Relaxed structures: Fm-3m LaMg3(100) on Fm-3m CaO(100)

2 cells of LaMg3(100) on 5 of CaO(100), with [010] along [01-3]; the film is strained by +1.5% and +1.5% in the plane and −1.3% along its normal. The learned potential PET-MAD placed the film on the substrate, for up to three pairs of terminations. DFT then relaxed up to 6 Å on each side of the interface, with the rest of the substrate held and the rest of the film rigid, and the same atoms of each slab alone.

The interface (40 Ca, 8 La, 24 Mg and 40 O atoms), relaxed in r2SCAN+rVV10:
112
Lattice="3.3892 6.7783 0 -6.7783 3.3892 0 0 0 46.08" pbc="T T F"
Ca -1.694 1.692 7.066
O -3.39 3.386 7.097
O -0.001 3.386 7.097
Ca -5.083 5.081 7.066
Ca -1.694 5.081 7.066
Ca 1.696 5.081 7.066
O -3.39 6.775 7.097
O -0.001 6.775 7.097
O 3.389 6.775 7.097
Ca -1.694 8.47 7.066
O -1.695 1.694 9.442
Ca -6.778 3.388 9.432
Ca -3.389 3.388 9.432
Ca 0.001 3.388 9.432
O -5.085 5.084 9.442
O -1.695 5.084 9.442
O 1.694 5.084 9.442
Ca -3.389 6.777 9.432
Ca 0.001 6.777 9.432
O -1.695 8.473 9.442
O 0 0 11.824
Ca -1.695 1.695 11.824
O -3.389 3.389 11.824
O 0 3.389 11.824
Ca -5.084 5.084 11.824
Ca -1.695 5.084 11.824
Ca 1.695 5.084 11.824
O -3.389 6.778 11.824
O 0 6.778 11.824
Ca -1.695 8.473 11.824
Ca 0 0 14.22
O -1.695 1.695 14.22
Ca -3.389 3.389 14.22
Ca 0 3.389 14.22
O -5.084 5.084 14.22
O -1.695 5.084 14.22
O 1.695 5.084 14.22
Ca -3.389 6.778 14.22
Ca 0 6.778 14.22
O -1.695 8.473 14.22
O 0 0 16.617
Ca -1.695 1.695 16.617
O -3.389 3.389 16.617
O 0 3.389 16.617
Ca -5.084 5.084 16.617
Ca -1.695 5.084 16.617
Ca 1.695 5.084 16.617
O -3.389 6.778 16.617
O 0 6.778 16.617
Ca -1.695 8.473 16.617
Ca 0 0 19.013
O -1.695 1.695 19.013
Ca -3.389 3.389 19.013
Ca 0 3.389 19.013
O -5.084 5.084 19.013
O -1.695 5.084 19.013
O 1.695 5.084 19.013
Ca -3.389 6.778 19.013
Ca 0 6.778 19.013
O -1.695 8.473 19.013
Ca -1.693 1.699 21.403
O -3.382 3.382 21.41
O -0.006 3.398 21.41
Ca -5.083 5.084 21.371
Ca -1.695 5.08 21.403
Ca 1.699 5.083 21.403
O -3.38 6.786 21.41
O 0.001 6.779 21.405
O 3.382 6.772 21.41
Ca -1.698 8.474 21.403
O -5.083 5.084 23.651
O -1.69 1.699 23.802
Ca 0.03 3.343 23.79
Ca -6.731 3.419 23.79
Ca -3.417 3.437 23.79
O -1.697 5.081 23.802
O 1.699 5.081 23.802
Ca -3.435 6.75 23.79
Ca 0.001 6.779 23.752
O -1.697 8.477 23.802
Mg -1.727 1.639 25.928
Mg -1.66 5.143 25.929
Mg 1.638 5.118 25.929
Mg -1.636 8.44 25.928
La -5.081 5.085 27.397
Mg -1.69 3.392 28.278
La 0.003 6.781 28.281
Mg -3.386 8.477 28.278
Mg -0.585 0.949 29.822
Mg -4.331 2.804 29.822
Mg 0.951 3.981 29.821
Mg -2.797 5.835 29.821
La -1.69 3.392 31.683
Mg -5.079 5.087 31.683
Mg 0.004 6.781 31.683
La -3.385 8.476 31.683
Mg -0.843 0.85 33.526
Mg -4.232 2.545 33.526
Mg 0.852 4.239 33.526
Mg -2.537 5.934 33.526
La -5.083 5.088 35.308
La 0.001 6.782 35.308
Mg -1.69 3.392 35.355
Mg -3.384 8.475 35.355
Mg -0.842 0.854 37.148
Mg -4.233 2.543 37.148
Mg 0.851 4.238 37.148
Mg -2.536 5.938 37.148
Mg -5.074 5.084 38.778
Mg 0.01 6.778 38.778
La -1.692 3.393 39.034
La -3.387 8.477 39.034

The strained slab of Fm-3m LaMg3(100) alone (8 La and 24 Mg atoms), relaxed in r2SCAN+rVV10:
32
Lattice="3.3892 6.7783 0 -6.7783 3.3892 0 0 0 25.92" pbc="T T F"
Mg -0.843 0.851 6.547
Mg -4.229 2.549 6.547
Mg 0.855 4.244 6.547
Mg -2.538 5.934 6.547
Mg -1.689 3.395 8.415
Mg -3.383 8.479 8.415
La -5.079 5.09 8.526
La 0.005 6.785 8.526
Mg -0.842 0.854 10.266
Mg -4.231 2.549 10.266
Mg 0.852 4.244 10.266
Mg -2.537 5.937 10.266
La -1.69 3.396 12.052
Mg -5.079 5.091 12.052
Mg 0.005 6.785 12.052
La -3.385 8.48 12.052
Mg -0.843 0.854 13.895
Mg -4.232 2.549 13.895
Mg 0.852 4.244 13.895
Mg -2.537 5.938 13.895
Mg -1.689 3.396 15.723
La -5.082 5.092 15.676
La 0.001 6.787 15.676
Mg -3.384 8.479 15.723
Mg -0.842 0.858 17.516
Mg -4.233 2.548 17.517
Mg 0.851 4.242 17.517
Mg -2.536 5.942 17.516
Mg -5.074 5.088 19.146
Mg 0.01 6.782 19.146
La -1.692 3.397 19.403
La -3.387 8.481 19.403

The interface (40 Ca, 8 La, 24 Mg and 40 O atoms), relaxed in r2SCAN+rVV10:
112
Lattice="3.3892 6.7783 0 -6.7783 3.3892 0 0 0 46.08" pbc="T T F"
Ca -1.694 1.692 6.713
O -3.39 3.386 6.744
O -0.001 3.386 6.744
Ca -5.083 5.081 6.713
Ca -1.694 5.081 6.713
Ca 1.696 5.081 6.713
O -3.39 6.775 6.744
O -0.001 6.775 6.744
O 3.389 6.775 6.744
Ca -1.694 8.47 6.713
O -1.695 1.694 9.089
Ca -6.778 3.388 9.079
Ca -3.389 3.388 9.079
Ca 0.001 3.388 9.079
O -5.085 5.084 9.089
O -1.695 5.084 9.089
O 1.694 5.084 9.089
Ca -3.389 6.777 9.079
Ca 0.001 6.777 9.079
O -1.695 8.473 9.089
O 0 0 11.47
Ca -1.695 1.695 11.47
O -3.389 3.389 11.47
O 0 3.389 11.47
Ca -5.084 5.084 11.47
Ca -1.695 5.084 11.47
Ca 1.695 5.084 11.47
O -3.389 6.778 11.47
O 0 6.778 11.47
Ca -1.695 8.473 11.47
Ca 0 0 13.867
O -1.695 1.695 13.867
Ca -3.389 3.389 13.867
Ca 0 3.389 13.867
O -5.084 5.084 13.867
O -1.695 5.084 13.867
O 1.695 5.084 13.867
Ca -3.389 6.778 13.867
Ca 0 6.778 13.867
O -1.695 8.473 13.867
O 0 0 16.264
Ca -1.695 1.695 16.264
O -3.389 3.389 16.264
O 0 3.389 16.264
Ca -5.084 5.084 16.264
Ca -1.695 5.084 16.264
Ca 1.695 5.084 16.264
O -3.389 6.778 16.264
O 0 6.778 16.264
Ca -1.695 8.473 16.264
Ca 0 0 18.66
O -1.695 1.695 18.66
Ca -3.389 3.389 18.66
Ca 0 3.389 18.66
O -5.084 5.084 18.66
O -1.695 5.084 18.66
O 1.695 5.084 18.66
Ca -3.389 6.778 18.66
Ca 0 6.778 18.66
O -1.695 8.473 18.66
O -0.011 3.382 21.028
Ca -5.094 5.055 21.017
Ca -1.694 5.084 21.035
Ca 1.707 5.112 21.017
O -3.377 6.785 21.028
Ca -1.689 1.703 21.075
O -3.393 3.332 21.096
O -6.777 3.389 21.068
O 0.006 6.834 21.096
Ca -1.699 8.463 21.075
O -5.114 5.057 23.258
O -1.694 5.084 23.279
O 1.726 5.109 23.256
Ca 0.094 3.481 23.363
Ca -3.482 6.686 23.364
Ca -3.389 3.47 23.541
Ca 0.004 6.696 23.539
Ca -3.387 10.165 23.539
O -1.589 1.82 23.786
O -1.796 8.345 23.785
La -1.187 2.251 26.215
La -2.183 7.904 26.218
Mg -4.231 4.285 26.79
Mg 0.869 5.86 26.783
Mg -5.071 6.768 28.197
Mg -1.681 5.076 28.273
Mg -3.379 10.161 28.353
Mg 0.014 8.46 28.51
Mg -0.819 2.543 30.163
Mg -2.544 7.605 30.162
La -4.233 4.258 30.268
La 0.871 5.886 30.269
Mg -1.681 5.072 32.067
Mg -5.07 6.767 32.067
Mg 0.014 8.462 32.067
Mg -3.376 10.156 32.067
La -0.834 2.531 33.91
Mg -4.223 4.225 33.91
Mg 0.861 5.92 33.91
La -2.528 7.614 33.91
Mg -3.374 1.687 35.697
Mg -6.754 3.38 35.698
Mg -1.67 5.074 35.698
Mg -5.069 6.771 35.697
Mg -0.83 2.528 37.548
La -4.217 4.231 37.507
La 0.867 5.925 37.507
Mg -2.525 7.612 37.548
Mg -1.677 5.071 39.44
Mg -5.064 6.767 39.441
Mg 0.02 8.462 39.441
Mg -3.372 10.155 39.44

The strained slab of Fm-3m LaMg3(100) alone (8 La and 24 Mg atoms), relaxed in r2SCAN+rVV10:
32
Lattice="3.3892 6.7783 0 -6.7783 3.3892 0 0 0 25.92" pbc="T T F"
La -0.825 2.525 6.465
La -2.519 7.609 6.464
Mg -4.214 4.215 6.708
Mg 0.869 5.91 6.706
Mg -1.673 5.067 8.351
Mg -5.061 6.761 8.351
Mg 0.023 8.453 8.351
Mg -3.37 10.15 8.351
Mg -0.825 2.525 10.144
Mg -2.52 7.608 10.144
La -4.215 4.218 10.217
La 0.869 5.913 10.219
Mg -1.674 5.066 12.021
Mg -5.063 6.761 12.021
Mg 0.021 8.455 12.021
Mg -3.368 10.15 12.021
La -0.827 2.524 13.864
Mg -4.216 4.219 13.864
Mg 0.868 5.913 13.864
La -2.521 7.608 13.864
Mg -6.747 3.373 15.652
Mg -1.663 5.068 15.652
Mg -5.062 6.764 15.651
Mg 0.022 8.459 15.651
Mg -0.823 2.522 17.502
La -4.21 4.224 17.46
La 0.874 5.918 17.46
Mg -2.518 7.606 17.502
Mg -1.67 5.064 19.394
Mg -5.057 6.761 19.395
Mg 0.027 8.455 19.395
Mg -3.365 10.148 19.394
